Relaxed structures: P4/mmm TiAl(110) on I4mm BaSrTi2O6(110) [perovskite (100)]

2 cells of TiAl(110) on 1 of BaSrTi2O6(110), with [1-11] along [1-11]; the film is strained by −0.6% and −2.4% in the plane and +1.7% along its normal. The learned potential PET-MAD placed the film on the substrate, for up to three pairs of terminations. DFT then relaxed up to 6 Å on each side of the interface, with the rest of the substrate held and the rest of the film rigid, and the same atoms of each slab alone.

The strained slab of P4/mmm TiAl(110) alone (12 Al and 12 Ti atoms), relaxed in r2SCAN+rVV10:
24
Lattice="5.5915 0 0 -0.0288 5.5914 0 0 0 23.04" pbc="T T F"
Ti 1.358 1.431 6.523
Al 4.154 1.43 6.506
Al 1.343 4.226 6.506
Ti 4.139 4.226 6.523
Al 2.764 0.033 8.469
Ti 5.56 0.034 8.525
Ti 2.75 2.829 8.525
Al 5.545 2.829 8.469
Ti 1.36 1.432 10.529
Al 4.156 1.432 10.514
Al 1.346 4.228 10.514
Ti 4.141 4.228 10.529
Al 2.766 0.036 12.518
Ti 5.562 0.034 12.513
Ti 2.752 2.83 12.513
Al 5.547 2.831 12.518
Ti 1.36 1.433 14.517
Ti 4.141 4.229 14.517
Al 4.156 1.435 14.555
Al 1.345 4.23 14.555
Al 2.761 0.034 16.525
Ti 5.555 0.034 16.522
Ti 2.745 2.829 16.522
Al 5.542 2.83 16.525

The interface (12 Al, 5 Ba, 30 O, 5 Sr and 22 Ti atoms), relaxed in r2SCAN+rVV10:
74
Lattice="5.5915 0 0 -0.0288 5.5914 0 0 0 44.8" pbc="T T F"
O 4.052 1.434 7.174
O 1.283 1.476 7.181
O 1.266 4.208 7.169
O 4.03 4.243 7.187
Ti 2.86 0.03 7.287
Ti 0.057 2.826 7.285
Sr 2.8 2.828 9.008
O 2.732 0.042 9.146
Ba 5.584 0.033 9.088
O 5.501 2.837 9.144
Ti 2.846 0.019 11.138
O 1.295 1.448 11.129
O 4.104 1.436 11.111
Ti 0.034 2.813 11.138
O 1.292 4.233 11.127
O 4.089 4.255 11.117
O 2.739 0.049 13.083
Sr 5.584 0.007 13.083
Ba 2.758 2.819 13.083
O 5.528 2.852 13.083
O 1.324 4.246 15.05
O 1.331 1.457 15.055
O 4.134 1.45 15.06
Ti -0.013 2.795 15.055
O 4.112 4.253 15.055
Ti 2.768 5.59 15.055
Ba 5.568 0.024 17.027
O 2.747 0.056 17.027
Sr 2.774 2.803 17.027
O 5.521 2.845 17.027
O 1.331 1.457 18.999
O 4.134 1.45 18.994
Ti -0.013 2.795 18.999
O 1.324 4.246 19.004
O 4.112 4.253 18.999
Ti 2.768 5.59 18.999
Sr 5.569 0.022 20.904
Ba 2.753 2.824 20.942
O 2.758 0.037 21.023
O 5.539 2.833 21.023
Ti 2.762 0.033 22.892
Ti 5.543 2.828 22.892
O 1.363 1.438 23
O 4.143 1.44 23.013
O 1.349 4.22 23.009
O 4.131 4.22 23.001
Sr 2.745 2.83 24.673
Ba 5.558 0.033 24.767
O 2.762 0.028 25.262
O 5.548 2.828 25.262
Ti 2.765 0.028 27.136
Ti 5.547 2.826 27.136
Al 5.562 0.029 27.836
Al 2.752 2.824 27.766
Al 1.367 1.431 29.589
Ti 4.156 1.428 29.647
Ti 1.349 4.22 29.646
Al 4.138 4.217 29.589
Al 5.564 0.028 31.642
Al 2.753 2.824 31.642
Ti 2.768 0.028 31.675
Ti 5.549 2.824 31.675
Al 1.363 1.428 33.679
Ti 4.159 1.426 33.673
Ti 1.348 4.222 33.673
Al 4.144 4.223 33.679
Ti 2.767 0.03 35.678
Al 5.563 0.031 35.715
Al 2.752 2.826 35.715
Ti 5.548 2.825 35.678
Al 1.358 1.426 37.685
Ti 4.152 1.425 37.682
Ti 1.341 4.221 37.682
Al 4.139 4.222 37.685
